Relaxed structures: amorphous SiO2/HfO2 with an oxide layer of 50% B and 50% Te

Each slab has the added oxide between SiO2 below and HfO2 above. Learned potentials melted, quenched and relaxed it. DFT then relaxed only its middle, for up to 12 steps.

A slab (B4Hf24O110Si24Te4), relaxed in r2SCAN:
166
Lattice="10.5 0 0 0 10.5 0 0 0 30" pbc="T T F"
O 8.882 0.385 5.34
O 0.942 1.291 5.434
O 3.593 0.827 5.567
O 0.524 9.231 5.563
O 6.196 0.616 5.653
O 0.556 6.672 5.795
Si 10.387 0.167 5.92
O 7.774 2.646 6.133
O 2.601 3.229 6.076
Si 7.65 1.052 6.186
Si 2.325 1.642 6.176
O 9.667 4.363 6.292
O 2.803 8.039 6.299
Si 1.197 8.036 6.416
O 5.389 7.23 6.482
Si 4.857 0.524 6.551
O 7.023 5.058 6.556
Si 8.195 3.984 6.912
O 4.294 5.002 6.887
Si 0.125 5.529 6.861
Si 5.708 5.776 7.144
Si 4.173 8.086 7.16
Si 2.924 4.26 7.291
O 4.696 9.592 7.252
O 10.269 0.291 7.531
O 1.544 5.079 7.521
O 7.701 0.554 7.738
O 2.305 1.253 7.78
O 4.858 1.587 7.809
O 9.619 6.216 7.955
O 0.794 8.129 8.013
O 8.791 8.791 8.435
Si 8.999 10.402 8.441
O 8.339 3.732 8.509
Si 3.509 1.893 8.686
O 3.242 3.494 8.696
O 5.988 5.991 8.732
O 3.883 7.493 8.654
Si 9.894 7.629 8.691
Si 5.048 6.967 9.634
O 9.382 0.454 9.904
O 6.146 8.114 9.856
Si 8.778 4.246 9.993
O 10.364 4.652 10.069
O 3.527 1.489 10.236
O 10.344 7.303 10.219
B 5.941 9.308 10.422
O 7.959 5.538 10.603
O 4.69 9.771 10.635
O 7.067 9.919 10.878
Si 0.337 5.926 10.975
O 4.313 6.593 11.005
O 8.561 3.089 11.11
O 1.064 10.07 11.167
Si 10.075 0.177 11.319
O 1.889 5.704 11.338
Si 4.088 0.552 11.415
Si 8.269 6.116 12.101
Si 3.178 6.32 12.144
O 10.365 1.548 12.179
Si 7.681 9.214 12.217
O 9.889 5.954 12.315
O 7.69 7.604 12.266
O 9.192 9.724 12.265
O 5.146 1.283 12.381
B 1.728 10.036 12.371
O 2.972 0.05 12.462
O 7.597 1.672 12.916
Te 9.105 2.723 12.938
O 2.489 7.542 12.965
O 7.592 5.137 13.209
O 4.016 5.475 13.222
O 6.69 9.785 13.357
Si 6.282 0.865 13.452
O 1.102 9.566 13.497
Si 1.679 8.201 14.228
B 7.172 5.453 14.505
Si 4.697 5.928 14.659
O 5.478 7.353 14.737
O 9.383 1.236 14.905
O 5.977 4.916 14.902
O 5.988 1.25 14.966
O 0.476 7.449 14.969
O 7.953 6.286 15.278
O 2.774 8.829 15.254
O 3.328 3.298 15.537
O 0.501 4.674 15.711
O 3.49 5.922 15.714
Te 3.508 1.5 15.842
O 7.829 9.638 15.92
Te 0.062 0.197 15.975
O 1.467 1.446 15.979
O 7.69 3.129 16.151
Hf 6.817 7.978 16.202
Hf 7.608 1.073 16.27
Hf 9.966 6.229 16.288
O 5.114 9.362 16.593
Hf 2.211 4.666 16.744
Te 3.58 8.369 16.943
B 7.576 4.04 17.114
O 9.532 0.831 17.442
O 4.373 1.718 17.481
O 8.749 7.562 17.543
O 8.652 4.784 17.564
O 1.004 6.265 17.623
O 5.893 7.109 17.712
O 2.446 9.724 17.723
O 6.382 4.151 17.894
O 1.97 3.148 18.03
O 7.111 1.11 18.183
O 3.331 5.705 18.419
Hf 5.635 2.4 18.892
Hf 5.318 5.716 18.946
Hf 8.876 1.016 19.541
Hf 8.987 7.758 19.536
O 10.04 2.872 19.591
Hf 8.825 4.457 19.632
Hf 1.673 6.346 19.567
O 0.434 8.252 19.64
Hf 1.908 9.695 19.696
O 0.398 0.563 19.813
Hf 1.56 2.487 19.772
O 4.643 3.957 19.777
O 10.095 5.925 19.846
O 3.012 0.919 19.907
O 7.354 6.045 19.937
O 3.054 7.928 19.864
O 7.519 2.76 19.98
O 8.093 9.594 19.958
O 1.921 4.426 20.399
O 5.355 1.945 20.79
O 5.007 6.188 20.987
O 5.114 9.553 21.123
Hf 3.675 4.455 21.548
O 8.504 0.955 21.63
Hf 4.059 0.748 21.739
O 8.498 4.385 21.678
O 8.477 7.734 21.656
O 2.756 2.549 21.779
O 2.62 6.247 21.77
Hf 4.06 7.891 21.752
O 2.603 9.584 21.758
Hf 6.989 2.579 22.035
Hf 6.989 6.083 22.035
Hf 6.989 9.58 22.038
O 6.099 0.83 22.66
O 0.074 2.57 22.692
O 6.101 4.33 22.653
O 0.074 6.076 22.694
O 6.099 7.83 22.662
O 0.073 9.574 22.703
Hf 9.511 0.828 23.408
Hf 9.513 4.329 23.395
Hf 9.511 7.828 23.404
O 3.152 0.826 23.581
Hf 1.825 2.575 23.628
O 3.154 4.33 23.58
Hf 1.826 6.077 23.63
O 3.156 7.828 23.591
Hf 1.826 9.574 23.634
O 8.297 2.578 23.755
O 8.295 6.072 23.75
O 8.295 9.574 23.761
O 0.786 0.828 24.477
O 0.786 4.323 24.468
O 0.785 7.823 24.475

A slab (B4Hf24O110Si24Te4), relaxed in r2SCAN:
166
Lattice="10.5 0 0 0 10.5 0 0 0 29" pbc="T T F"
O 8.595 2.858 5.024
O 0.786 3.398 5.2
O 10.207 0.818 5.289
O 5.875 2.416 5.346
O 2.65 5.409 5.363
O 3.262 2.797 5.499
Si 10.053 2.413 5.627
O 3.583 8.041 5.573
O 1.741 9.798 5.565
O 4.184 0.282 5.785
Si 7.246 3.088 5.926
Si 2.167 3.931 5.904
Si 4.482 1.883 6.03
O 9.866 8.601 5.983
O 5.073 6.066 6.137
Si 0.245 10.005 6.099
O 7.181 4.684 6.208
Si 3.532 6.531 6.177
O 7.477 7.368 6.174
Si 3.209 9.513 6.16
Si 6.567 6.095 6.711
Si 8.673 8.107 7.007
O 10.048 2.59 7.237
O 7.49 2.323 7.335
O 2.063 4.099 7.538
O 4.572 2.184 7.619
O 2.935 6.519 7.697
O 0.291 10.341 7.689
O 3.147 9.309 7.763
O 8.343 9.506 7.801
Si 8.811 2.454 8.257
O 6.499 6.269 8.332
O 8.938 7.068 8.276
Si 2.335 5.307 8.609
Si 9.527 10.202 8.699
Si 4.879 1.654 9.089
O 4.928 0.036 9.153
O 9.014 1.154 9.178
O 8.809 3.765 9.162
Si 3.702 9.484 9.249
Si 7.674 6.806 9.328
O 0.971 5.719 9.395
O 6.284 2.178 9.685
O 3.396 4.971 9.808
O 4.282 8.171 10.011
O 9.958 9.4 10.005
O 3.72 2.142 10.112
O 7.341 8.219 10.057
O 2.503 10.046 10.186
O 7.821 5.683 10.497
Si 8.569 4.239 10.678
Si 0.552 5.811 10.972
O 7.244 0.249 11.235
Si 6.772 1.807 11.196
O 10.497 7.268 11.332
O 9.989 4.64 11.356
Si 3.363 5.155 11.434
Si 7.284 9.128 11.417
O 7.843 3.018 11.494
Si 10.142 8.828 11.512
Si 4.499 7.967 11.622
Si 3.891 2.189 11.728
Si 2.37 10.065 11.806
O 1.868 5.584 11.878
O 4.355 6.369 11.899
O 5.43 1.842 12.126
O 5.93 8.561 12.136
O 3.636 3.73 12.17
O 8.681 8.906 12.235
O 0.831 9.727 12.186
O 2.878 1.042 12.346
O 3.35 8.872 12.371
O 6.917 3.314 14.235
O 0.17 7.999 14.46
O 6.026 5.497 14.698
B 7.045 4.575 14.761
O 8.213 1.437 14.904
Te 0.233 6.33 15.133
B 7.329 2.456 15.24
O 8.212 4.83 15.424
B 5.948 6.447 15.688
O 4.819 7.184 15.846
Te 3.377 8.46 15.95
Te 8.77 0.029 16.09
Te 2.959 1.302 16.115
O 4.364 10.019 16.136
O 1.65 6.565 16.393
O 7.107 9.834 16.41
O 1.738 10.356 16.413
O 1.768 2.733 16.491
O 6.906 2.685 16.491
O 9.441 6.511 16.549
B 8.282 5.681 16.562
O 7.003 6.564 16.567
O 8.642 0.802 17.839
O 8.162 4.99 17.921
O 3.013 8.287 17.875
O 3.246 1.32 18.02
O 0.382 4.755 18.309
O 2.884 4.809 18.286
Hf 6.796 3.187 18.399
O 5.64 4.86 18.395
O 0.49 8.34 18.413
O 5.648 8.3 18.42
O 8.157 8.262 18.414
O 0.636 1.29 18.523
O 5.941 1.3 18.501
Hf 1.67 3.14 18.529
Hf 1.608 6.465 18.459
Hf 6.922 9.944 18.576
Hf 1.616 10.017 18.555
Hf 6.88 6.633 18.712
O 8.384 2.982 19.615
Hf 4.402 1.313 19.831
Hf 9.588 1.263 19.818
Hf 4.2 4.806 19.83
Hf 9.517 4.785 19.779
Hf 4.25 8.315 19.846
O 3.058 6.665 19.93
Hf 9.53 8.28 19.855
O 3.097 10.046 19.898
O 3.11 2.961 19.988
O 8.325 6.437 20.118
O 8.331 10.142 20.066
O 0.347 6.505 20.22
O 0.335 3.097 20.293
O 5.612 3.089 20.26
O 5.565 6.563 20.32
O 0.357 10.021 20.295
O 5.598 10.029 20.302
O 9.706 1.303 21.947
O 9.7 4.802 21.948
O 4.455 1.297 21.953
O 4.452 4.8 21.951
O 4.454 8.3 21.954
O 9.703 8.294 21.951
O 1.731 1.295 22.149
O 6.983 1.297 22.14
O 6.979 4.797 22.141
O 6.981 8.297 22.142
O 1.729 4.797 22.153
O 1.731 8.291 22.152
Hf 0.617 3.046 22.435
Hf 5.865 3.046 22.432
Hf 0.615 6.544 22.441
Hf 5.865 6.547 22.431
Hf 0.618 10.044 22.434
Hf 5.864 10.047 22.435
Hf 3.202 1.294 23.538
Hf 8.452 1.297 23.53
Hf 3.203 4.794 23.539
Hf 8.449 4.796 23.532
Hf 3.202 8.293 23.541
Hf 8.45 8.295 23.533
O 4.495 3.046 23.904
O 9.743 3.049 23.903
O 4.498 6.547 23.907
O 9.744 6.546 23.912
O 4.496 10.049 23.91
O 9.744 10.049 23.901
O 2.054 3.045 23.965
O 7.302 3.046 23.958
O 2.056 6.544 23.971
O 7.303 6.547 23.956
O 2.054 10.043 23.964
O 7.303 10.047 23.959

A slab (B4Hf24O110Si24Te4), relaxed in r2SCAN:
166
Lattice="10.5 0 0 0 10.5 0 0 0 29" pbc="T T F"
O 2.804 2.815 5.083
O 8.186 3.61 5.065
O 5.684 2.677 5.231
O 4.209 0.537 5.294
O 9.304 6.249 5.321
O 7.726 0.898 5.449
O 0.268 4.088 5.404
O 0.856 7.983 5.506
Si 4.201 2.12 5.656
Si 7.235 2.443 5.739
Si 9.264 4.665 5.738
O 8.827 8.846 5.747
O 6.186 9.282 5.727
O 3.549 8.567 5.814
Si 1.425 3.113 5.975
Si 9.853 7.605 6.057
Si 4.667 9.713 6.115
Si 7.643 9.903 6.14
O 0.707 1.694 6.369
Si 2.077 8.446 6.49
O 1.689 9.894 7.094
O 4.124 2.274 7.262
O 8.797 4.752 7.293
O 7.365 2.613 7.362
O 1.978 3.761 7.36
Si 0.971 0.713 7.652
O 2.145 7.383 7.722
O 10.065 7.369 7.684
O 4.688 10.034 7.704
O 7.71 10.076 7.751
Si 2.926 2.761 8.229
Si 7.881 3.848 8.279
O 10.11 0.345 8.415
O 1.993 1.491 8.659
Si 0.854 7.152 8.687
O 6.547 4.527 8.911
Si 8.661 10.415 9.008
Si 4.74 10.123 9.283
O 3.572 3.557 9.423
O 0.935 5.713 9.444
O 8.883 3.558 9.514
O 4.854 1.132 9.878
O 8.002 1.074 9.935
O 0.845 8.229 9.911
O 6.225 6.809 10.042
O 8.803 9.152 10.014
O 5.997 9.343 9.962
O 3.432 9.457 9.982
Si 6.283 5.241 10.343
Si 3.668 3.877 10.982
Si 1.032 5.334 11.029
Si 6.026 8.083 10.986
Si 8.83 3.952 11.089
O 4.901 4.902 11.101
O 7.509 4.86 11.329
O 2.223 4.356 11.429
Si 4.887 1.334 11.502
O 10.136 4.747 11.526
Si 0.912 8.131 11.537
Si 7.92 1.307 11.551
Si 8.645 9.049 11.636
Si 3.549 9.256 11.606
O 4.624 8.04 11.828
O 4.007 2.607 11.899
O 1.348 6.633 11.923
O 6.392 1.579 11.992
O 8.765 2.606 11.959
O 7.299 8.212 11.973
O 4.249 0.061 12.248
O 9.98 8.381 12.21
O 2.063 9.068 12.164
O 8.501 0.012 12.286
O 1.239 3.697 14.524
O 9.489 5.774 14.689
Te 5.428 3.491 14.879
Te 0.833 5.426 14.974
O 3.819 9.682 15.099
O 3.672 3.037 15.159
Te 5.587 9.071 15.218
O 0.616 10.487 15.197
B 8.319 5.291 15.326
O 7.302 6.191 15.342
O 8.842 0.939 15.437
O 5.151 7.237 15.544
B 10.178 0.891 15.641
O 6.245 2.068 15.739
O 8.257 4.018 15.75
B 6.113 6.253 16.148
O 5.343 4.907 16.175
Te 2.139 9.761 16.431
O 0.11 1.918 16.541
Hf 2.133 2.938 16.531
O 0.851 4.793 16.744
O 2.58 1.027 16.843
Hf 8.04 2.315 16.796
O 6.005 9.39 16.985
O 6.302 6.479 17.553
O 0.56 9.922 17.925
O 3.602 3.511 17.984
O 3.428 9.411 18.098
O 8.497 0.706 18.247
O 6.646 3.285 18.153
O 9.203 3.226 18.424
Hf 5.239 4.754 18.441
O 9.296 6.576 18.421
O 1.241 3.056 18.484
O 4.005 6.495 18.468
O 1.284 6.645 18.499
Hf 5.201 8.145 18.453
Hf 0.079 1.362 18.622
Hf 0.132 4.899 18.8
Hf 0.107 8.196 18.922
B 8.207 0.949 19.598
O 6.731 8.159 19.626
O 1.585 1.095 19.913
Hf 2.827 3.021 19.92
O 6.7 5.106 19.945
Hf 7.767 3.404 19.956
Hf 2.708 6.609 19.985
Hf 7.982 6.743 19.984
Hf 2.966 10.123 20.002
O 7.079 1.474 20.054
O 1.597 4.824 20.194
O 1.626 8.454 20.183
O 9.41 1.211 20.315
O 4.154 4.64 20.308
O 4.044 1.355 20.363
O 9.313 4.838 20.409
O 9.403 8.215 20.436
O 4.174 8.344 20.352
O 2.976 3.068 22.064
O 8.226 3.076 22.067
O 2.981 6.574 22.063
O 8.229 6.573 22.068
O 2.979 10.079 22.067
O 8.23 10.073 22.067
O 0.254 3.074 22.263
O 5.504 3.071 22.261
O 0.257 6.572 22.257
O 5.507 6.574 22.264
O 0.256 10.073 22.265
O 5.509 10.074 22.258
Hf 4.394 4.822 22.547
Hf 4.395 8.324 22.549
Hf 4.39 1.322 22.551
Hf 9.642 1.323 22.551
Hf 9.64 4.823 22.551
Hf 9.643 8.322 22.551
Hf 1.729 6.571 23.646
Hf 1.728 3.071 23.65
Hf 6.975 3.072 23.651
Hf 6.979 6.572 23.654
Hf 1.728 10.072 23.652
Hf 6.978 10.073 23.651
O 3.021 1.324 24.026
O 8.27 1.325 24.022
O 3.023 4.822 24.017
O 8.272 4.824 24.026
O 3.023 8.324 24.018
O 8.273 8.322 24.024
O 0.58 1.323 24.078
O 5.829 1.322 24.077
O 0.582 4.825 24.076
O 5.83 4.822 24.076
O 0.582 8.32 24.077
O 5.831 8.326 24.079

A slab (B4Hf24O110Si24Te4), relaxed in r2SCAN:
166
Lattice="10.5 0 0 0 10.5 0 0 0 29" pbc="T T F"
O 7.322 1.73 5.147
O 6.641 9.567 5.227
O 9.236 10.458 5.256
O 7.495 7.1 5.413
O 0.609 8.67 5.372
O 7.77 4.581 5.465
O 1.306 0.767 5.615
Si 7.697 0.242 5.699
O 10.034 6.24 5.678
O 4.83 7.526 5.814
O 2.22 6.694 5.872
Si 0.179 10.134 5.91
Si 6.352 8.117 5.959
O 3.028 2.708 6.086
Si 7.357 3.101 6.053
Si 8.454 5.959 6.055
O 4.219 4.967 6.175
Si 0.727 7.261 6.173
Si 3.73 6.478 6.439
O 5.844 3.1 6.671
Si 1.938 1.7 6.787
Si 4.263 3.494 6.842
O 8.655 2.882 6.982
O 7.672 0.173 7.333
O 6.643 8.289 7.542
O 0.143 10.117 7.54
O 0.671 2.4 7.588
O 8.443 6.073 7.688
O 0.541 7.594 7.773
O 2.887 0.908 7.874
O 3.634 6.554 8.037
Si 9.725 2.888 8.169
Si 7.491 9.409 8.342
O 3.903 3.24 8.434
Si 0.024 8.908 8.621
O 10.012 4.357 8.804
O 8.901 8.825 8.85
Si 3.527 1.788 9.137
Si 9.054 5.619 9.106
O 8.959 2.041 9.313
Si 3.469 6.617 9.648
O 6.537 9.739 9.553
O 4.917 1.272 9.838
O 7.795 5.182 10.049
O 1.957 6.201 9.968
O 9.925 6.625 10.032
O 0.75 9.322 9.951
O 2.372 1.852 10.279
O 3.826 8.097 10.3
O 4.35 5.559 10.543
Si 6.052 0.356 10.572
Si 8.809 1.929 10.912
Si 0.743 6.435 10.984
O 7.416 1.072 11.111
O 10.365 1.723 11.328
Si 1.448 1.474 11.572
Si 7.77 4.769 11.605
Si 0.517 9.277 11.586
Si 4.573 8.506 11.689
O 5.302 9.943 11.697
O 8.383 3.263 11.791
O 0.978 7.751 11.888
O 0.554 5.191 12.005
Si 5.022 5.702 12.012
O 9.509 9.582 12.034
O 1.588 10.428 12.041
O 6.246 4.669 12.121
O 5.575 7.25 12.071
O 8.594 5.743 12.596
O 1.988 2.454 12.758
O 3.585 8.51 13.011
Si 10.047 5.338 13.293
O 4.067 5.447 13.311
O 3.939 1.406 13.608
B 3.053 2.471 13.575
O 9.366 1.087 13.836
O 6.751 1.294 13.833
Te 8.745 9.836 13.991
O 9.802 3.999 14.103
O 0.112 6.525 14.217
Hf 8.32 2.722 14.379
O 10.401 8.905 14.39
O 3.27 3.494 14.458
B 3.718 4.787 14.499
Te 4.408 8.085 14.684
B 10.023 7.61 14.798
O 5.297 9.771 14.826
Te 5.312 1.215 14.96
O 6.364 3.466 15.173
O 2.875 8.367 15.642
O 3.779 5.401 15.702
O 9.024 7.508 15.681
O 8.455 10.134 16.067
O 8.671 2.409 16.18
B 6.483 4.138 16.361
O 7.534 4.96 16.59
O 5.535 3.954 17.421
Hf 9.136 8.6 17.398
O 1.126 1.02 17.465
Te 2.863 1.6 17.514
Hf 8.223 1.194 17.614
O 3.839 10.151 17.578
Hf 2.865 8.34 17.735
O 0.8 8.683 17.653
O 10.412 3.757 17.841
Hf 3.844 5.248 17.761
O 4.689 7.129 17.789
O 6.372 0.612 17.971
Hf 8.86 4.926 18.081
O 9.726 6.717 18.113
O 2.681 3.55 18.29
O 2.237 6.361 18.286
O 7.439 8.127 18.342
O 9.434 10.432 18.44
O 7.924 2.941 18.747
Hf 4.985 0.146 19.254
O 2.862 1.093 19.35
Hf 6.139 7.123 19.334
Hf 0.936 3.473 19.428
O 7.395 5.427 19.449
Hf 0.712 7.145 19.446
Hf 0.789 10.379 19.364
Hf 6.251 3.662 19.489
O 2.249 8.811 19.591
O 4.823 5.254 19.708
O 0.061 1.787 19.964
O 5.167 2.011 19.963
O 10.475 5.219 19.98
O 5.104 8.787 19.952
O 10.158 8.751 20.028
O 0.983 0.065 21.599
O 6.232 0.065 21.589
O 0.981 3.563 21.596
O 6.23 3.568 21.589
O 0.983 7.069 21.595
O 6.231 7.064 21.587
O 3.704 0.069 21.781
O 8.957 0.066 21.789
O 3.7 3.566 21.78
O 8.955 3.567 21.788
O 3.705 7.066 21.788
O 8.953 7.069 21.783
Hf 4.82 1.818 22.068
Hf 10.072 1.817 22.08
Hf 4.818 5.315 22.07
Hf 10.068 5.319 22.074
Hf 4.821 8.818 22.068
Hf 10.073 8.816 22.079
Hf 2.239 0.065 23.18
Hf 7.484 0.064 23.175
Hf 2.234 3.564 23.178
Hf 7.481 3.566 23.175
Hf 2.234 7.066 23.179
Hf 7.481 7.065 23.174
O 6.188 1.819 23.542
O 0.936 5.32 23.547
O 6.184 5.317 23.546
O 6.189 8.817 23.543
O 0.94 1.817 23.556
O 3.384 1.816 23.597
O 8.629 1.816 23.601
O 3.379 5.312 23.599
O 8.627 5.318 23.598
O 0.942 8.815 23.554
O 3.385 8.819 23.598
O 8.63 8.814 23.602

A slab (B4Hf24O110Si24Te4), relaxed in r2SCAN:
166
Lattice="10.5 0 0 0 10.5 0 0 0 29" pbc="T T F"
O 9.89 1.242 5.043
O 2.17 0.05 5.084
O 4.675 0.869 5.109
O 7.197 1.579 5.286
O 4.207 8.718 5.446
O 5.341 3.475 5.564
Si 0.76 0.581 5.737
Si 3.661 10.243 5.714
Si 5.706 1.906 5.829
O 4.379 6.017 5.823
O 2.787 3.875 5.926
Si 8.631 1.666 6.036
Si 4.265 4.461 6.278
Si 4.683 7.5 6.436
O 0.191 9.733 6.443
O 8.65 3.185 6.626
O 0.354 4.46 6.594
O 1.183 1.843 6.662
O 6.298 7.531 6.698
Si 1.56 3.396 6.873
O 8.454 5.859 7
Si 9.352 4.511 7.229
O 8.646 0.603 7.279
O 3.704 10.429 7.339
O 5.608 1.663 7.446
Si 7.62 7.162 7.585
O 8.622 8.437 7.582
Si 9.533 9.768 7.586
O 3.813 7.754 7.792
O 4.452 4.374 7.902
Si 4.726 0.668 8.369
O 2.054 3.38 8.418
O 9.582 4.357 8.825
Si 3.216 4.31 9.037
O 10.315 10.155 8.961
O 7.354 6.927 9.067
O 2.688 5.827 9.184
O 5.53 9.95 9.199
Si 3.656 7.117 9.295
O 4.16 1.49 9.595
O 4.995 6.487 10.022
Si 0.446 0.265 10.32
O 1.712 1.283 10.251
Si 8.722 4.372 10.284
O 2.964 8.211 10.255
Si 6.564 6.7 10.399
O 8.108 2.882 10.486
O 3.331 3.62 10.514
O 7.501 0.267 10.615
Si 3.097 1.997 10.691
Si 6.243 9.76 10.666
O 7.419 5.342 10.806
O 6.61 8.213 11.036
O 9.888 1.11 11.182
O 0.822 9.465 11.168
Si 8.337 1.489 11.286
O 9.956 4.702 11.271
Si 1.852 8.276 11.445
O 1.047 6.87 11.491
O 5.301 10.193 11.97
O 3.473 1.599 12.227
Si 10.478 5.895 12.214
O 9.178 6.751 12.643
O 7.867 1.657 12.81
O 2.539 8.669 12.849
Te 5.169 1.165 13.182
O 0.722 5.276 13.493
O 6.961 7.593 13.78
O 0.604 2.788 13.897
Si 8.37 6.882 14.04
O 9.407 0.258 14.106
B 8.081 0.947 14.079
O 6.895 0.014 14.233
Te 0.699 0.919 14.353
O 4.318 0.243 14.616
Te 2.297 7.687 14.555
O 4.193 7.665 14.598
Si 0.875 4.197 14.691
O 8.125 5.437 14.75
Hf 5.839 8.809 14.848
O 9.411 7.702 15
O 8.116 1.896 15.15
O 2.308 4.418 15.403
O 1.616 9.212 15.471
O 10.274 4.491 15.829
B 7.278 2.556 15.931
O 0.858 1.378 16.128
O 5.933 2.267 16.144
Si 8.751 4.861 16.14
O 7.188 8.188 16.383
O 5.236 4.625 16.528
Te 9.005 8.866 16.513
O 7.758 3.646 16.61
O 2.478 7.14 16.597
O 4.99 9.245 16.679
Hf 4.38 0.658 16.822
Hf 3.378 5.364 16.808
B 5.228 3.254 17.044
O 3.91 2.664 17.27
O 8.479 5.8 17.423
O 10.16 7.775 17.602
O 2.72 0.07 17.656
Hf 1.605 8.805 17.651
O 4.99 6.795 17.973
O 10.15 2.991 18.081
Hf 1.038 1.62 18.235
O 5.823 0.412 18.328
Hf 6.524 5.334 18.309
Hf 6.126 8.674 18.345
O 8.046 9.49 18.329
O 0.212 10.247 18.32
O 5.816 3.353 18.366
O 3.042 5.017 18.68
O 7.275 7.154 19.155
O 2.292 7.886 19.192
B 6.312 1.262 19.34
O 2.365 2.334 19.456
Hf 9.182 6.63 19.544
O 7.667 1.429 19.58
Hf 4.034 3.282 19.617
Hf 9.138 3.288 19.718
O 7.806 4.748 19.703
Hf 3.855 6.83 19.74
Hf 9.234 10.284 19.73
O 10.317 1.496 20.145
O 10.291 5.013 20.116
O 5.081 8.433 20.055
O 5.306 1.702 20.179
O 5.087 5.112 20.153
O 9.944 8.435 20.191
O 3.887 3.257 21.814
O 9.138 3.251 21.81
O 3.88 6.766 21.819
O 9.132 6.761 21.811
O 3.878 10.264 21.816
O 9.128 10.261 21.809
O 1.165 3.258 22.003
O 6.415 3.259 22.003
O 1.158 6.76 22.01
O 6.407 6.761 22.012
O 1.156 10.261 22.009
O 6.406 10.26 22.011
Hf 0.044 1.51 22.295
Hf 5.294 1.511 22.298
Hf 0.049 5.006 22.294
Hf 5.298 5.008 22.299
Hf 0.043 8.511 22.296
Hf 5.291 8.512 22.304
Hf 2.631 3.258 23.397
Hf 7.882 3.255 23.394
Hf 2.629 6.761 23.4
Hf 7.882 6.758 23.396
Hf 2.627 10.262 23.4
Hf 7.879 10.259 23.396
O 1.479 1.514 23.825
O 3.922 1.511 23.772
O 6.732 1.512 23.824
O 9.172 1.505 23.769
O 1.485 5.008 23.823
O 3.926 5.009 23.768
O 6.737 5.007 23.824
O 9.176 5.005 23.762
O 1.48 8.511 23.823
O 3.92 8.516 23.776
O 6.732 8.51 23.826
O 9.172 8.511 23.766
